Relaxed crystal structures

Cu2HgGeTe2Se2 (C2), relaxed in r2SCAN:
{"group": "C2", "cell": {"a": 12.91, "b": 5.997, "c": 5.981, "beta": 116.69}, "sites": [["Cu", "4c", 0.2499, 0, 0.277], ["Hg", "2a", 0, 0.5019, 0], ["Ge", "2b", 0, 0.0299, 0.5], ["Te", "4c", 0.1413, 0.7769, 0.87], ["Se", "4c", 0.1339, 0.2414, 0.3985]]}

CuGaSeS (Pmm2), relaxed in r2SCAN:
{"group": "Pmm2", "cell": {"a": 3.787, "b": 3.853, "c": 5.515}, "sites": [["Cu", "1a", 0, 0, 0], ["S", "1b", 0, 0.5, 0.2174], ["Ga", "1d", 0.5, 0.5, 0.4637], ["Se", "1c", 0.5, 0, 0.7281]]}
